Relaxed structures: Ti4FeAl2O

In Ti4FeAl2O, every Ti atom was replaced by V, Mn, Zr or Sn. Each began in the structure of Ti4FeAl2O, and the atoms and the lattice relaxed within its symmetry.

Ti4FeAl2O (P-3m1), spin-polarized, relaxed in GAM (VASP) (doubtful):
{"group": "P-3m1", "cell": {"a": 2.87, "c": 16.063}, "sites": [["Al", "2d", "1/3", "2/3", 0.7224], ["Fe", "1a", 0, 0, 0], ["O", "1b", 0, 0, 0.5], ["Ti", "2d", "1/3", "2/3", 0.1354], ["Ti", "2d", "1/3", "2/3", 0.4152]]}

Ti4FeAl2O (P-3m1), spin-polarized, relaxed in r2SCAN (VASP) (doubtful):
{"group": "P-3m1", "cell": {"a": 2.904, "c": 15.479}, "sites": [["Al", "2d", "1/3", "2/3", 0.7273], ["Fe", "1a", 0, 0, 0], ["O", "1b", 0, 0, 0.5], ["Ti", "2d", "1/3", "2/3", 0.1242], ["Ti", "2d", "1/3", "2/3", 0.4147]]}

V4FeAl2O (P-3m1), unstable to distortion according to a learned potential, relaxed in GAM (VASP):
{"group": "P-3m1", "cell": {"a": 2.709, "c": 15.411}, "sites": [["Al", "2d", "1/3", "2/3", 0.7316], ["Fe", "1a", 0, 0, 0], ["O", "1b", 0, 0, 0.5], ["V", "2d", "1/3", "2/3", 0.126], ["V", "2d", "1/3", "2/3", 0.4087]]}

V4FeAl2O (P-3m1), unstable to distortion according to a learned potential, relaxed in r2SCAN (VASP):
{"group": "P-3m1", "cell": {"a": 2.7, "c": 15.31}, "sites": [["Al", "2d", "1/3", "2/3", 0.732], ["Fe", "1a", 0, 0, 0], ["O", "1b", 0, 0, 0.5], ["V", "2d", "1/3", "2/3", 0.1241], ["V", "2d", "1/3", "2/3", 0.4094]]}

Mn4FeAl2O (P-3m1), spin-polarized, relaxed in GAM (VASP) (doubtful):
{"group": "P-3m1", "cell": {"a": 2.864, "c": 15.809}, "sites": [["Al", "2d", "1/3", "2/3", 0.7255], ["Fe", "1a", 0, 0, 0], ["Mn", "2d", "1/3", "2/3", 0.1368], ["Mn", "2d", "1/3", "2/3", 0.4119], ["O", "1b", 0, 0, 0.5]]}

Mn4FeAl2O (P-3m1), spin-polarized, relaxed in r2SCAN (VASP) (doubtful):
{"group": "P-3m1", "cell": {"a": 2.856, "c": 15.369}, "sites": [["Al", "2d", "1/3", "2/3", 0.725], ["Fe", "1a", 0, 0, 0], ["Mn", "2d", "1/3", "2/3", 0.1357], ["Mn", "2d", "1/3", "2/3", 0.4119], ["O", "1b", 0, 0, 0.5]]}

Zr4FeAl2O (P-3m1), relaxed in GAM (VASP):
{"group": "P-3m1", "cell": {"a": 3.145, "c": 16.075}, "sites": [["Al", "2d", "1/3", "2/3", 0.7336], ["Fe", "1a", 0, 0, 0], ["O", "1b", 0, 0, 0.5], ["Zr", "2d", "1/3", "2/3", 0.1185], ["Zr", "2d", "1/3", "2/3", 0.4091]]}

Zr4FeAl2O (P-3m1), relaxed in r2SCAN (VASP):
{"group": "P-3m1", "cell": {"a": 3.184, "c": 15.796}, "sites": [["Al", "2d", "1/3", "2/3", 0.7339], ["Fe", "1a", 0, 0, 0], ["O", "1b", 0, 0, 0.5], ["Zr", "2d", "1/3", "2/3", 0.1135], ["Zr", "2d", "1/3", "2/3", 0.4106]]}

Sn4FeAl2O (P-3m1), spin-polarized, unstable to distortion according to a learned potential, relaxed in GAM (VASP) (doubtful):
{"group": "P-3m1", "cell": {"a": 3.136, "c": 17.693}, "sites": [["Al", "2d", "1/3", "2/3", 0.7388], ["Fe", "1a", 0, 0, 0], ["O", "1b", 0, 0, 0.5], ["Sn", "2d", "1/3", "2/3", 0.1247], ["Sn", "2d", "1/3", "2/3", 0.4026]]}

Sn4FeAl2O (P-3m1), spin-polarized, unstable to distortion according to a learned potential, relaxed in r2SCAN (VASP):
{"group": "P-3m1", "cell": {"a": 3.2, "c": 17.451}, "sites": [["Al", "2d", "1/3", "2/3", 0.7464], ["Fe", "1a", 0, 0, 0], ["O", "1b", 0, 0, 0.5], ["Sn", "2d", "1/3", "2/3", 0.1127], ["Sn", "2d", "1/3", "2/3", 0.4049]]}

Zr4FeAl2O (P-3m1), held on the lattice of Ti4FeAl2O, relaxed in PBEsol (VASP):
{"group": "P-3m1", "cell": {"a": 2.915, "c": 14.907}, "sites": [["Al", "2d", "1/3", "2/3", 0.7365], ["Fe", "1a", 0, 0, 0], ["O", "1b", 0, 0, 0.5], ["Zr", "2d", "1/3", "2/3", 0.1171], ["Zr", "2d", "1/3", "2/3", 0.4064]]}

Zr4FeAl2O (P-3m1), held on the lattice of Ti4FeAl2O, relaxed in GAM (VASP) (doubtful: it relaxed to a cell whose proportions differ from the given one's by over 8%):
{"group": "P-3m1", "cell": {"a": 2.87, "c": 16.062}, "sites": [["Al", "2d", "1/3", "2/3", 0.7357], ["Fe", "1a", 0, 0, 0], ["O", "1b", 0, 0, 0.5], ["Zr", "2d", "1/3", "2/3", 0.1206], ["Zr", "2d", "1/3", "2/3", 0.405]]}

Zr4FeAl2O (P-3m1), held on the lattice of Ti4FeAl2O, relaxed in r2SCAN (VASP):
{"group": "P-3m1", "cell": {"a": 2.903, "c": 15.48}, "sites": [["Al", "2d", "1/3", "2/3", 0.7368], ["Fe", "1a", 0, 0, 0], ["O", "1b", 0, 0, 0.5], ["Zr", "2d", "1/3", "2/3", 0.1172], ["Zr", "2d", "1/3", "2/3", 0.4053]]}
